Relaxed structures from a DFT study of the reaction SiH2(g) + H* → SiH3* (insertion in a surface bond) at a surface Ge atom next to Ge on H-covered Si(001)-2×1

They can include metastable forms and reference structures, such as a clean host or a free molecule. Learned potentials proposed many of the starting structures, and made any amorphous part.

A slab (Ge2H50Si111), relaxed in r2SCAN+rVV10 with the first 64 atoms held:
163
Lattice="15.3748 0 0 0 15.3748 0 0 0 25" pbc="T T F"
H 1.922 0.789 6
H 5.766 0.789 6
H 9.609 0.789 6
H 13.453 0.789 6
H 1.922 3.055 6
H 5.766 3.055 6
H 9.609 3.055 6
H 13.453 3.055 6
H 1.922 4.633 6
H 5.766 4.633 6
H 9.609 4.633 6
H 13.453 4.633 6
H 1.922 6.899 6
H 5.766 6.899 6
H 9.609 6.899 6
H 13.453 6.899 6
H 1.922 8.476 6
H 5.766 8.476 6
H 9.609 8.476 6
H 13.453 8.476 6
H 1.922 10.742 6
H 5.766 10.742 6
H 9.609 10.742 6
H 13.453 10.742 6
H 1.922 12.32 6
H 5.766 12.32 6
H 9.609 12.32 6
H 13.453 12.32 6
H 1.922 14.586 6
H 5.766 14.586 6
H 9.609 14.586 6
H 13.453 14.586 6
Si 1.922 1.922 6.968
Si 5.766 1.922 6.968
Si 9.609 1.922 6.968
Si 13.453 1.922 6.968
Si 1.922 5.766 6.968
Si 5.766 5.766 6.968
Si 9.609 5.766 6.968
Si 13.453 5.766 6.968
Si 1.922 9.609 6.968
Si 5.766 9.609 6.968
Si 9.609 9.609 6.968
Si 13.453 9.609 6.968
Si 1.922 13.453 6.968
Si 5.766 13.453 6.968
Si 9.609 13.453 6.968
Si 13.453 13.453 6.968
Si 0 1.922 8.327
Si 3.844 1.922 8.327
Si 7.687 1.922 8.327
Si 11.531 1.922 8.327
Si 0 5.766 8.327
Si 3.844 5.766 8.327
Si 7.687 5.766 8.327
Si 11.531 5.766 8.327
Si 0 9.609 8.327
Si 3.844 9.609 8.327
Si 7.687 9.609 8.327
Si 11.531 9.609 8.327
Si 0 13.453 8.327
Si 3.844 13.453 8.327
Si 7.687 13.453 8.327
Si 11.531 13.453 8.327
Si 3.876 0 9.683
Si 7.654 0 9.683
Si 11.564 0 9.683
Si 15.342 0 9.684
Si 3.876 3.843 9.683
Si 7.654 3.844 9.684
Si 11.563 3.843 9.684
Si 15.343 3.843 9.683
Si 3.877 7.687 9.685
Si 7.656 7.687 9.686
Si 11.562 7.687 9.686
Si 15.341 7.687 9.685
Si 3.876 11.532 9.683
Si 7.655 11.531 9.684
Si 11.565 11.532 9.683
Si 15.344 11.532 9.683
Si 1.922 0 10.958
Si 9.609 0 10.956
Si 1.922 3.843 10.958
Si 9.609 3.845 10.96
Si 1.922 7.688 10.959
Si 9.61 7.687 10.965
Si 1.923 11.531 10.958
Si 9.611 11.533 10.957
Si 5.764 0 11.124
Si 13.453 0 11.125
Si 5.764 3.842 11.124
Si 13.454 3.841 11.122
Si 5.767 7.687 11.128
Si 13.451 7.687 11.128
Si 5.764 11.532 11.124
Si 13.455 11.534 11.122
Si 1.922 1.922 12.274
Si 9.609 1.921 12.272
Si 1.921 5.765 12.274
Si 9.608 5.764 12.282
Si 1.923 9.609 12.275
Si 9.612 9.613 12.276
Si 1.922 13.453 12.274
Si 9.609 13.454 12.273
Si 5.764 1.921 12.526
Si 13.453 1.921 12.527
Si 5.763 5.762 12.528
Si 13.454 5.76 12.524
Si 5.764 9.612 12.527
Si 13.455 9.615 12.524
Si 5.764 13.454 12.526
Si 13.453 13.454 12.527
Si 0.109 1.921 13.768
Si 3.734 1.921 13.768
Si 7.796 1.917 13.764
Si 11.421 1.916 13.765
Si 7.791 5.746 13.768
Si 11.427 5.738 13.765
Si 0.108 5.763 13.766
Si 3.733 5.765 13.769
Si 0.109 9.611 13.766
Si 3.735 9.609 13.772
Si 7.796 9.63 13.759
Si 11.427 9.637 13.764
Si 0.109 13.453 13.768
Si 3.734 13.453 13.768
Si 7.795 13.459 13.764
Si 11.421 13.458 13.766
Si 0.717 0 14.987
Si 3.126 0 14.987
Si 8.404 0 14.986
Si 10.812 0 14.987
Si 0.717 3.843 14.988
Si 3.126 3.843 14.988
Si 8.403 3.831 14.99
Si 10.812 3.829 14.991
Si 0.711 7.687 14.983
Si 3.118 7.686 14.987
Ge 8.356 7.691 15.05
Ge 10.851 7.687 15.022
Si 0.717 11.531 14.987
Si 3.126 11.532 14.988
Si 8.402 11.543 14.987
Si 10.811 11.545 14.991
H 0.182 -0.001 16.381
H 3.661 0 16.381
H 7.867 0 16.379
H 11.349 0.001 16.38
H 0.181 3.843 16.381
H 3.662 3.844 16.381
H 7.865 3.827 16.383
H 11.352 3.83 16.383
H 0.176 7.686 16.377
H 3.64 7.683 16.385
H 0.181 11.53 16.381
H 3.659 11.534 16.383
H 7.861 11.538 16.379
H 11.347 11.542 16.385
H 11.408 7.688 16.455
Si 7.532 7.778 17.272
H 6.084 8.109 17.267
H 7.73 6.473 17.949
H 8.264 8.828 18.023

A slab (Ge2H50Si111), relaxed in r2SCAN+rVV10 with the first 64 atoms held:
163
Lattice="15.3748 0 0 0 15.3748 0 0 0 25" pbc="T T F"
H 1.922 0.789 6
H 5.766 0.789 6
H 9.609 0.789 6
H 13.453 0.789 6
H 1.922 3.055 6
H 5.766 3.055 6
H 9.609 3.055 6
H 13.453 3.055 6
H 1.922 4.633 6
H 5.766 4.633 6
H 9.609 4.633 6
H 13.453 4.633 6
H 1.922 6.899 6
H 5.766 6.899 6
H 9.609 6.899 6
H 13.453 6.899 6
H 1.922 8.476 6
H 5.766 8.476 6
H 9.609 8.476 6
H 13.453 8.476 6
H 1.922 10.742 6
H 5.766 10.742 6
H 9.609 10.742 6
H 13.453 10.742 6
H 1.922 12.32 6
H 5.766 12.32 6
H 9.609 12.32 6
H 13.453 12.32 6
H 1.922 14.586 6
H 5.766 14.586 6
H 9.609 14.586 6
H 13.453 14.586 6
Si 1.922 1.922 6.968
Si 5.766 1.922 6.968
Si 9.609 1.922 6.968
Si 13.453 1.922 6.968
Si 1.922 5.766 6.968
Si 5.766 5.766 6.968
Si 9.609 5.766 6.968
Si 13.453 5.766 6.968
Si 1.922 9.609 6.968
Si 5.766 9.609 6.968
Si 9.609 9.609 6.968
Si 13.453 9.609 6.968
Si 1.922 13.453 6.968
Si 5.766 13.453 6.968
Si 9.609 13.453 6.968
Si 13.453 13.453 6.968
Si 0 1.922 8.327
Si 3.844 1.922 8.327
Si 7.687 1.922 8.327
Si 11.531 1.922 8.327
Si 0 5.766 8.327
Si 3.844 5.766 8.327
Si 7.687 5.766 8.327
Si 11.531 5.766 8.327
Si 0 9.609 8.327
Si 3.844 9.609 8.327
Si 7.687 9.609 8.327
Si 11.531 9.609 8.327
Si 0 13.453 8.327
Si 3.844 13.453 8.327
Si 7.687 13.453 8.327
Si 11.531 13.453 8.327
Si 3.877 0 9.684
Si 7.654 0 9.683
Si 11.566 0.001 9.682
Si 15.343 0 9.684
Si 3.875 3.843 9.683
Si 7.655 3.844 9.684
Si 11.563 3.843 9.684
Si 15.342 3.843 9.683
Si 3.878 7.687 9.685
Si 7.656 7.687 9.687
Si 11.562 7.687 9.686
Si 15.341 7.687 9.685
Si 3.875 11.532 9.683
Si 7.655 11.531 9.684
Si 11.563 11.531 9.684
Si 15.343 11.532 9.683
Si 1.922 0 10.958
Si 9.611 0.002 10.952
Si 1.922 3.843 10.958
Si 9.609 3.845 10.96
Si 1.922 7.687 10.958
Si 9.609 7.686 10.965
Si 1.922 11.531 10.959
Si 9.609 11.53 10.96
Si 5.765 -0.001 11.126
Si 13.454 0.001 11.123
Si 5.764 3.841 11.123
Si 13.454 3.841 11.124
Si 5.767 7.688 11.13
Si 13.451 7.686 11.127
Si 5.764 11.533 11.123
Si 13.454 11.533 11.123
Si 1.922 1.921 12.274
Si 9.609 1.92 12.272
Si 1.922 5.765 12.274
Si 9.609 5.764 12.281
Si 1.922 9.609 12.274
Si 9.609 9.61 12.281
Si 1.923 13.453 12.275
Si 9.611 13.457 12.268
Si 5.764 1.921 12.526
Si 13.453 1.921 12.527
Si 5.762 5.761 12.525
Si 13.454 5.761 12.527
Si 5.762 9.615 12.528
Si 13.454 9.612 12.524
Si 5.764 13.452 12.528
Si 13.453 13.455 12.525
Si 0.109 1.921 13.768
Si 3.734 1.921 13.768
Si 7.796 1.916 13.763
Si 11.421 1.915 13.766
Si 7.79 5.74 13.765
Si 11.427 5.741 13.768
Si 0.109 5.764 13.768
Si 3.733 5.765 13.768
Si 0.108 9.609 13.766
Si 3.732 9.611 13.77
Si 7.792 9.636 13.766
Si 11.427 9.631 13.765
Si 0.108 13.454 13.766
Si 3.734 13.452 13.771
Si 7.8 13.458 13.759
Si 11.421 13.462 13.763
Si 0.717 0 14.987
Si 3.126 0 14.988
Si 8.402 -0.001 14.985
Si 10.81 0 14.988
Si 0.717 3.843 14.987
Si 3.126 3.843 14.988
Si 8.404 3.829 14.989
Si 10.812 3.829 14.99
Si 0.717 7.687 14.986
Si 3.126 7.687 14.987
Ge 8.36 7.687 15.031
Ge 10.851 7.687 15.032
Si 0.711 11.531 14.984
Si 3.117 11.531 14.989
Si 8.404 11.548 14.997
Si 10.813 11.546 14.983
H 0.181 -0.001 16.381
H 3.661 0.001 16.382
H 7.861 0.002 16.377
H 11.348 -0.001 16.381
H 0.182 3.843 16.381
H 3.661 3.843 16.381
H 7.865 3.829 16.382
H 11.349 3.829 16.383
H 0.181 7.688 16.38
H 3.661 7.688 16.381
H 0.175 11.531 16.378
H 3.637 11.53 16.388
H 11.347 11.546 16.378
H 7.8 7.678 16.46
H 11.41 7.689 16.463
Si 7.591 11.58 17.186
H 6.109 11.701 17.178
H 7.965 10.333 17.901
H 8.161 12.739 17.92

A slab (Ge2H50Si111), relaxed in r2SCAN+rVV10 with the first 64 atoms held:
163
Lattice="15.3748 0 0 0 15.3748 0 0 0 25" pbc="T T F"
H 1.922 0.789 6
H 5.766 0.789 6
H 9.609 0.789 6
H 13.453 0.789 6
H 1.922 3.055 6
H 5.766 3.055 6
H 9.609 3.055 6
H 13.453 3.055 6
H 1.922 4.633 6
H 5.766 4.633 6
H 9.609 4.633 6
H 13.453 4.633 6
H 1.922 6.899 6
H 5.766 6.899 6
H 9.609 6.899 6
H 13.453 6.899 6
H 1.922 8.476 6
H 5.766 8.476 6
H 9.609 8.476 6
H 13.453 8.476 6
H 1.922 10.742 6
H 5.766 10.742 6
H 9.609 10.742 6
H 13.453 10.742 6
H 1.922 12.32 6
H 5.766 12.32 6
H 9.609 12.32 6
H 13.453 12.32 6
H 1.922 14.586 6
H 5.766 14.586 6
H 9.609 14.586 6
H 13.453 14.586 6
Si 1.922 1.922 6.968
Si 5.766 1.922 6.968
Si 9.609 1.922 6.968
Si 13.453 1.922 6.968
Si 1.922 5.766 6.968
Si 5.766 5.766 6.968
Si 9.609 5.766 6.968
Si 13.453 5.766 6.968
Si 1.922 9.609 6.968
Si 5.766 9.609 6.968
Si 9.609 9.609 6.968
Si 13.453 9.609 6.968
Si 1.922 13.453 6.968
Si 5.766 13.453 6.968
Si 9.609 13.453 6.968
Si 13.453 13.453 6.968
Si 0 1.922 8.327
Si 3.844 1.922 8.327
Si 7.687 1.922 8.327
Si 11.531 1.922 8.327
Si 0 5.766 8.327
Si 3.844 5.766 8.327
Si 7.687 5.766 8.327
Si 11.531 5.766 8.327
Si 0 9.609 8.327
Si 3.844 9.609 8.327
Si 7.687 9.609 8.327
Si 11.531 9.609 8.327
Si 0 13.453 8.327
Si 3.844 13.453 8.327
Si 7.687 13.453 8.327
Si 11.531 13.453 8.327
Si 3.876 0 9.684
Si 7.653 0 9.683
Si 11.565 0.001 9.682
Si 15.343 0 9.683
Si 3.875 3.843 9.683
Si 7.655 3.844 9.684
Si 11.564 3.843 9.684
Si 15.342 3.843 9.683
Si 3.878 7.688 9.686
Si 7.656 7.687 9.687
Si 11.562 7.687 9.686
Si 15.341 7.687 9.685
Si 3.875 11.532 9.683
Si 7.655 11.531 9.684
Si 11.563 11.531 9.684
Si 15.343 11.532 9.683
Si 1.922 0 10.958
Si 9.61 0.002 10.953
Si 1.922 3.843 10.958
Si 9.609 3.845 10.96
Si 1.922 7.688 10.958
Si 9.61 7.686 10.965
Si 1.922 11.531 10.959
Si 9.609 11.53 10.96
Si 5.765 -0.001 11.126
Si 13.454 0.001 11.123
Si 5.763 3.841 11.123
Si 13.454 3.841 11.124
Si 5.768 7.688 11.13
Si 13.451 7.686 11.127
Si 5.763 11.533 11.123
Si 13.454 11.533 11.123
Si 1.922 1.922 12.274
Si 9.609 1.921 12.271
Si 1.922 5.765 12.274
Si 9.609 5.763 12.281
Si 1.922 9.609 12.275
Si 9.609 9.61 12.28
Si 1.922 13.453 12.275
Si 9.61 13.457 12.269
Si 5.764 1.921 12.526
Si 13.453 1.921 12.527
Si 5.763 5.761 12.525
Si 13.454 5.761 12.526
Si 5.762 9.616 12.528
Si 13.454 9.612 12.524
Si 5.764 13.452 12.528
Si 13.453 13.455 12.524
Si 0.109 1.921 13.767
Si 3.734 1.921 13.768
Si 7.796 1.916 13.763
Si 11.421 1.915 13.766
Si 7.79 5.74 13.765
Si 11.427 5.741 13.768
Si 0.109 5.765 13.767
Si 3.733 5.765 13.768
Si 0.108 9.609 13.766
Si 3.733 9.611 13.771
Si 7.793 9.636 13.765
Si 11.427 9.631 13.765
Si 0.107 13.454 13.766
Si 3.734 13.452 13.771
Si 7.8 13.457 13.761
Si 11.421 13.462 13.762
Si 0.717 0 14.987
Si 3.126 0 14.988
Si 8.402 0 14.985
Si 10.81 0 14.988
Si 0.717 3.843 14.987
Si 3.126 3.843 14.988
Si 8.404 3.829 14.989
Si 10.812 3.829 14.99
Si 0.717 7.687 14.986
Si 3.126 7.687 14.987
Ge 8.36 7.687 15.03
Ge 10.851 7.687 15.032
Si 0.71 11.532 14.984
Si 3.116 11.531 14.989
Si 8.404 11.547 14.999
Si 10.814 11.546 14.983
H 0.181 -0.001 16.381
H 3.661 0.001 16.382
H 7.862 0.004 16.377
H 11.348 -0.001 16.381
H 0.182 3.843 16.381
H 3.661 3.843 16.381
H 7.865 3.829 16.382
H 11.35 3.83 16.384
H 0.181 7.687 16.38
H 3.66 7.687 16.382
H 0.174 11.531 16.377
H 3.636 11.531 16.388
H 11.351 11.547 16.377
H 7.8 7.679 16.46
H 11.41 7.689 16.463
H 6.103 11.587 17.187
Si 7.59 11.566 17.192
H 8.047 10.358 17.929
H 8.08 12.773 17.909
